Relaxed structures: Fm-3m YP(100) on Fm-3m ScS(100)

4 cells of YP(100) on 5 of ScS(100), with [01-1] along [01-3]; the film is strained by +2.6% and +2.6% in the plane and −0.5% along its normal. The learned potential PET-MAD placed the film on the substrate, for up to three pairs of terminations. DFT then relaxed up to 6 Å on each side of the interface, with the rest of the substrate held and the rest of the film rigid, and the same atoms of each slab alone.

The interface (20 P, 25 S, 25 Sc and 20 Y atoms), relaxed in r2SCAN+rVV10:
90
Lattice="3.6805 7.3609 0 -7.3609 3.6805 0 0 0 38.4" pbc="T T F"
S -1.841 1.835 6.838
S -5.521 5.516 6.838
S -1.84 5.516 6.838
S 1.84 5.516 6.838
S -1.84 9.196 6.838
Sc -3.681 3.675 7.143
Sc 0 3.675 7.143
Sc -3.681 7.355 7.143
Sc 0 7.355 7.143
Sc -3.681 11.036 7.143
Sc -1.839 1.836 9.523
Sc -5.52 5.517 9.523
Sc -1.839 5.517 9.523
Sc 1.841 5.517 9.523
Sc -1.839 9.197 9.523
S -3.682 3.676 9.605
S -0.001 3.676 9.605
S -3.682 7.356 9.605
S -0.001 7.356 9.605
S -3.682 11.037 9.605
Sc 0 0 12.149
S -1.84 1.84 12.149
Sc -3.681 3.68 12.149
Sc 0 3.681 12.149
S -5.521 5.521 12.149
S -1.84 5.521 12.149
S 1.84 5.521 12.149
Sc -3.681 7.361 12.149
Sc 0 7.361 12.149
S -1.84 9.201 12.149
S -3.687 7.366 14.659
Sc -1.836 1.842 14.849
S -3.66 3.678 14.766
S -0.003 3.663 14.769
Sc -5.509 5.497 14.774
Sc -1.832 5.538 14.776
Sc 1.811 5.512 14.792
S -0.003 7.385 14.784
S 3.658 7.356 14.784
Sc -1.853 9.219 14.788
Sc -3.729 7.377 17.092
S -5.468 5.433 17.329
S -1.788 5.592 17.328
Sc 0.093 3.556 17.388
Sc -3.533 3.76 17.387
S 1.739 5.487 17.374
S -1.883 9.269 17.357
S -1.817 1.831 17.491
Sc 3.573 7.253 17.454
Sc -0.085 7.489 17.462
P -0.674 8.117 20.25
P 1.061 2.822 20.269
P -2.686 4.493 20.263
P 3.058 6.454 20.253
Y -1.663 1.812 20.38
Y -5.344 3.651 20.465
Y 0.239 5.474 20.459
Y -3.454 7.297 20.535
P -1.653 1.796 23.144
Y 1.077 2.732 23.168
P -5.334 3.636 23.153
Y -2.585 4.521 23.165
P 0.192 5.478 23.151
Y 2.965 6.429 23.164
P -3.489 7.317 23.159
Y -0.696 8.221 23.163
Y -1.65 1.795 25.965
P 1.11 2.715 25.965
Y -5.33 3.635 25.965
P -2.57 4.555 25.965
Y 0.19 5.475 25.965
P 2.951 6.395 25.965
Y -3.49 7.316 25.965
P -0.73 8.236 25.965
P -1.653 1.799 28.769
Y 1.113 2.718 28.8
P -5.333 3.639 28.769
Y -2.568 4.558 28.8
P 0.187 5.479 28.769
Y 2.953 6.399 28.8
P -3.493 7.319 28.769
Y -0.728 8.239 28.8
Y -1.649 1.799 31.501
Y -5.329 3.64 31.501
Y 0.191 5.48 31.501
Y -3.489 7.32 31.501
P 1.112 2.719 31.622
P -2.568 4.56 31.622
P 2.953 6.4 31.622
P -0.728 8.24 31.622

The strained slab of Fm-3m YP(100) alone (20 P and 20 Y atoms), relaxed in r2SCAN+rVV10:
40
Lattice="3.6805 7.3609 0 -7.3609 3.6805 0 0 0 25.6" pbc="T T F"
P 1.103 2.716 7.139
P -2.578 4.556 7.139
P 2.943 6.396 7.139
P -0.738 8.236 7.139
Y -1.658 1.796 7.262
Y -5.338 3.636 7.262
Y 0.182 5.476 7.262
Y -3.498 7.316 7.262
P -1.657 1.794 9.992
Y 1.103 2.714 9.973
P -5.338 3.635 9.992
Y -2.577 4.554 9.973
P 0.183 5.475 9.992
Y 2.943 6.395 9.973
P -3.498 7.315 9.992
Y -0.737 8.235 9.973
Y -1.657 1.793 12.8
P 1.103 2.713 12.8
Y -5.338 3.633 12.8
P -2.578 4.553 12.8
Y 0.183 5.474 12.8
P 2.943 6.394 12.8
Y -3.498 7.314 12.8
P -0.737 8.234 12.8
P -1.66 1.797 15.604
Y 1.105 2.717 15.635
P -5.341 3.637 15.604
Y -2.575 4.557 15.635
P 0.18 5.478 15.604
Y 2.945 6.397 15.635
P -3.501 7.318 15.604
Y -0.735 8.237 15.635
Y -1.657 1.798 18.337
Y -5.337 3.638 18.337
Y 0.184 5.478 18.337
Y -3.497 7.319 18.337
P 1.105 2.718 18.457
P -2.576 4.558 18.457
P 2.945 6.398 18.457
P -0.735 8.238 18.457
